Relaxed structures from a DFT study of the reaction CuCl* → Cu* + Cl* on Al-terminated θ-CuAl2(001) precovered with 6.8 CH3 per nm²

They can include metastable forms and reference structures, such as a clean host or a free molecule. Learned potentials proposed many of the starting structures, and made any amorphous part.

A slab (Al64C10Cu24H30), relaxed in rev-vdW-DF2 with the first 48 atoms held:
128
Lattice="12.0884 0 0 0 12.0884 0 0 0 22.5" pbc="T T F"
Al 3.979 0.957 6
Al 10.023 0.957 6
Al 0.957 2.065 6
Al 7.001 2.065 6
Al 5.088 3.979 6
Al 11.132 3.979 6
Al 2.065 5.088 6
Al 8.11 5.088 6
Al 3.979 7.001 6
Al 10.023 7.001 6
Al 0.957 8.11 6
Al 7.001 8.11 6
Al 5.088 10.023 6
Al 11.132 10.023 6
Al 2.065 11.132 6
Al 8.11 11.132 6
Cu 0 0 7.218
Cu 6.044 0 7.218
Cu 3.022 3.022 7.218
Cu 9.066 3.022 7.218
Cu 0 6.044 7.218
Cu 6.044 6.044 7.218
Cu 3.022 9.066 7.218
Cu 9.066 9.066 7.218
Al 2.065 0.957 8.435
Al 8.11 0.957 8.435
Al 5.088 2.065 8.435
Al 11.132 2.065 8.435
Al 0.957 3.979 8.435
Al 7.001 3.979 8.435
Al 3.979 5.088 8.435
Al 10.023 5.088 8.435
Al 2.065 7.001 8.435
Al 8.11 7.001 8.435
Al 5.088 8.11 8.435
Al 11.132 8.11 8.435
Al 0.957 10.023 8.435
Al 7.001 10.023 8.435
Al 3.979 11.132 8.435
Al 10.023 11.132 8.435
Cu 0 0 9.653
Cu 6.044 0 9.653
Cu 3.022 3.022 9.653
Cu 9.066 3.022 9.653
Cu 0 6.044 9.653
Cu 6.044 6.044 9.653
Cu 3.022 9.066 9.653
Cu 9.066 9.066 9.653
Al 0.88 8.147 10.728
Al 5.164 9.986 10.728
Al 10.019 0.939 10.757
Al 4.003 1.019 10.848
Al 6.944 2.145 10.836
Al 11.189 3.899 10.836
Al 2.04 5.025 10.849
Al 8.114 5.106 10.757
Al 3.97 6.943 10.82
Al 2.073 11.19 10.821
Al 10.043 7.054 10.854
Al 7.071 8.073 10.887
Al 11.061 10.059 10.887
Al 8.09 11.079 10.855
Al 0.994 2.024 11.016
Al 5.05 4.019 11.015
Cu 6.057 0.03 12.095
Cu 9.066 3.022 12.058
Cu 12.075 6.015 12.096
Cu 3.021 9.067 12.062
Cu 6.071 6.07 12.158
Cu 12.06 12.062 12.158
Cu 3.022 3.022 12.272
Cu 9.066 9.067 12.254
Al 8.261 0.778 12.912
Al 9.87 5.267 12.911
Al 2.137 6.994 12.962
Al 5.246 8.365 12.973
Al 0.795 9.768 12.974
Al 3.909 11.138 12.961
Al 10.776 1.732 13.39
Al 7.357 4.313 13.39
Al 1.899 0.888 13.521
Al 4.673 1.585 13.536
Al 1.37 4.458 13.535
Al 4.142 5.152 13.518
Al 7.908 7.212 13.6
Al 11.011 7.852 13.587
Al 7.12 10.284 13.586
Al 10.223 10.922 13.6
C 10.717 2.362 15.277
H 7.724 2.628 15.3
H 10.409 3.417 15.3
C 7.418 3.684 15.277
C 1.615 0.635 15.487
C 4.91 1.595 15.51
C 1.135 4.448 15.51
C 4.426 5.407 15.483
C 11.097 7.37 15.528
C 7.032 10.76 15.528
C 7.66 7.343 15.583
C 10.464 10.789 15.584
H 0.571 0.417 15.741
H 5.471 5.627 15.733
H 5.958 1.486 15.811
H 9.922 1.786 15.778
H 8.213 4.259 15.777
H 0.089 4.571 15.812
H 3.823 6.285 15.773
H 10.567 6.439 15.778
H 0.074 7.228 15.773
H 5.966 10.889 15.778
H 7.551 11.698 15.778
H 2.22 11.847 15.776
H 4.354 0.735 15.91
H 11.639 2.252 15.855
H 6.496 3.795 15.855
H 1.703 5.301 15.91
H 6.657 7.694 15.867
H 11.47 10.45 15.871
H 4.503 2.505 15.972
H 1.532 3.534 15.971
H 7.818 6.357 16.045
H 8.4 8.029 16.016
H 9.73 10.091 16.011
H 10.29 11.772 16.047
H 1.96 1.482 16.099
H 4.086 4.561 16.098
H 10.708 8.167 16.175
H 7.432 9.967 16.173
